Relaxed structures: P63/mmc TaS2(0001) on Immm V3B4(001)

7 cells of TaS2(0001) on 8 of V3B4(001), with [1-100] along [100]; the film is strained by +4.0% and +3.1% in the plane and −0.6% along its normal. The learned potential PET-MAD placed the film on the substrate, for up to three pairs of terminations. DFT then relaxed up to 6 Å on each side of the interface, with the rest of the substrate held and the rest of the film rigid, and the same atoms of each slab alone.

The interface (64 B, 28 S, 14 Ta and 48 V atoms), relaxed in r2SCAN+rVV10:
154
Lattice="-5.9343 0 0 -2.9671 -12.0874 0 0 0 35.84" pbc="T T F"
V -5.933 -10.578 6.655
V -2.966 -10.578 6.655
V -5.933 -7.556 6.655
V -2.966 -7.556 6.655
V -5.933 -4.535 6.655
V -2.966 -4.535 6.655
V -5.933 -1.513 6.655
V -2.966 -1.513 6.655
B -7.416 -9.071 7.174
B -4.449 -9.071 7.174
B -7.416 -6.049 7.174
B -4.449 -6.049 7.174
B -4.449 -3.027 7.174
B -1.482 -3.027 7.174
B -4.449 -0.005 7.174
B -1.482 -0.005 7.174
B -5.934 -9.067 8.141
B -2.967 -9.067 8.141
B -5.934 -6.045 8.141
B -2.967 -6.045 8.141
B -5.934 -3.023 8.141
B -2.967 -3.023 8.141
B -2.967 -0.001 8.141
B 0 -0.001 8.141
V -7.418 -10.577 9.04
V -4.451 -10.577 9.04
V -7.418 -7.555 9.04
V -4.451 -7.555 9.04
V -4.451 -4.533 9.04
V -1.484 -4.533 9.04
V -4.451 -1.512 9.04
V -1.484 -1.512 9.04
B -5.935 -9.067 9.871
B -2.968 -9.067 9.871
B -5.935 -6.045 9.871
B -2.968 -6.045 9.871
B -5.935 -3.023 9.871
B -2.968 -3.023 9.871
B -2.968 -0.002 9.871
B -0.001 -0.002 9.871
B -7.418 -9.066 10.804
B -4.451 -9.066 10.804
B -4.451 -6.044 10.804
B -1.484 -6.044 10.804
B -4.451 -3.022 10.804
B -1.484 -3.022 10.804
B -4.451 0 10.804
B -1.484 0 10.804
V -5.934 -10.576 11.474
V -2.967 -10.576 11.474
V -5.934 -7.555 11.474
V -2.967 -7.555 11.474
V -5.934 -4.533 11.474
V -2.967 -4.533 11.474
V -5.934 -1.511 11.474
V -2.967 -1.511 11.474
V -7.418 -9.066 13.113
V -4.451 -9.066 13.113
V -4.451 -6.044 13.113
V -1.484 -6.044 13.113
V -4.451 -3.022 13.113
V -1.484 -3.022 13.113
V -4.451 0 13.113
V -1.484 0 13.113
B -5.936 -10.576 13.782
B -2.965 -10.577 13.782
B -5.937 -7.555 13.783
B -2.965 -7.555 13.782
B -5.936 -4.533 13.782
B -2.965 -4.532 13.781
B -5.933 -1.512 13.781
B -2.966 -1.51 13.781
B -7.417 -10.576 14.721
B -4.451 -10.576 14.708
B -7.418 -7.555 14.724
B -4.452 -7.555 14.708
B -4.45 -4.533 14.708
B -1.483 -4.533 14.72
B -4.449 -1.511 14.714
B -1.482 -1.511 14.713
V -8.896 -12.085 15.57
V -5.938 -9.066 15.578
V -2.963 -9.063 15.568
V -5.938 -6.043 15.577
V -2.962 -6.046 15.568
V -5.932 -3.021 15.575
V -2.962 -3.024 15.571
V -2.965 -0.001 15.575
B -4.452 -10.574 16.439
B -4.456 -7.554 16.438
B -4.451 -4.535 16.439
B -1.479 -1.511 16.449
B -7.417 -10.575 16.469
B -7.42 -7.555 16.479
B -1.482 -4.534 16.467
B -4.446 -1.51 16.451
B -5.932 -10.582 17.348
B -2.973 -10.572 17.338
B -2.978 -7.555 17.342
B -5.931 -4.526 17.347
B -2.971 -4.538 17.338
B -5.931 -1.502 17.342
B -2.963 -1.519 17.343
B -5.934 -7.554 17.352
V -4.453 -9.07 17.959
V -4.451 -6.035 17.961
V -4.443 -3.008 17.997
V -1.476 -3.038 18.047
V -1.478 -0.013 17.99
V -7.411 -12.071 18.054
V -7.42 -9.06 18.111
V -7.419 -6.052 18.104
S -7.666 -7.524 20.131
S -7.654 -10.971 20.157
S -4.638 -9.235 20.238
S -4.64 -5.813 20.237
S -1.717 -4.071 20.166
S -4.665 -2.362 20.209
S -1.696 -0.595 20.215
Ta -3.652 -10.981 21.732
Ta -6.66 -9.236 21.687
Ta -6.66 -5.813 21.687
Ta -3.657 -4.064 21.73
Ta -0.714 -2.36 21.702
Ta -3.685 -0.596 21.699
Ta -3.638 -7.523 21.751
S -7.604 -10.964 23.206
S -4.674 -9.251 23.208
S -7.597 -7.525 23.216
S -4.674 -5.795 23.207
S -1.672 -4.083 23.206
S -4.658 -2.333 23.2
S -1.693 -0.624 23.2
S -5.63 -10.959 26.198
S -2.663 -9.232 26.198
S -5.63 -7.505 26.198
S -2.663 -5.779 26.198
S -5.63 -4.052 26.198
S -2.663 -2.325 26.198
S -5.63 -0.598 26.198
Ta -3.651 -10.962 27.705
Ta -6.618 -9.235 27.705
Ta -3.651 -7.508 27.705
Ta -6.618 -5.782 27.705
Ta -3.651 -4.055 27.705
Ta -0.683 -2.328 27.705
Ta -3.651 -0.601 27.705
S -5.633 -10.961 29.23
S -2.666 -9.234 29.23
S -5.633 -7.507 29.23
S -2.666 -5.78 29.23
S -5.633 -4.053 29.23
S -2.666 -2.327 29.23
S -5.633 -0.6 29.23

The strained slab of P63/mmc TaS2(0001) alone (28 S and 14 Ta atoms), relaxed in r2SCAN+rVV10:
42
Lattice="-5.9343 0 0 -2.9671 -12.0874 0 0 0 22.4" pbc="T T F"
S -7.566 -10.966 6.665
S -4.599 -9.241 6.665
S -7.566 -7.513 6.664
S -4.599 -5.787 6.664
S -1.632 -4.06 6.665
S -4.599 -2.333 6.665
S -1.633 -0.606 6.665
Ta -3.61 -10.968 8.19
Ta -6.579 -9.24 8.19
Ta -3.611 -7.514 8.19
Ta -6.578 -5.787 8.19
Ta -3.612 -4.061 8.19
Ta -0.643 -2.333 8.19
Ta -3.612 -0.607 8.19
S -7.568 -10.966 9.707
S -4.601 -9.24 9.706
S -7.568 -7.513 9.707
S -4.601 -5.787 9.706
S -1.634 -4.06 9.706
S -4.601 -2.333 9.707
S -1.634 -0.606 9.706
S -5.591 -10.959 12.7
S -2.624 -9.232 12.7
S -5.591 -7.505 12.7
S -2.624 -5.778 12.7
S -5.591 -4.051 12.7
S -2.624 -2.325 12.7
S -5.591 -0.598 12.7
Ta -3.611 -10.961 14.207
Ta -6.578 -9.235 14.207
Ta -3.611 -7.508 14.207
Ta -6.578 -5.781 14.207
Ta -3.611 -4.054 14.207
Ta -0.644 -2.328 14.207
Ta -3.611 -0.601 14.207
S -5.593 -10.96 15.732
S -2.626 -9.233 15.732
S -5.593 -7.507 15.732
S -2.626 -5.78 15.732
S -5.593 -4.053 15.732
S -2.626 -2.326 15.732
S -5.593 -0.6 15.732
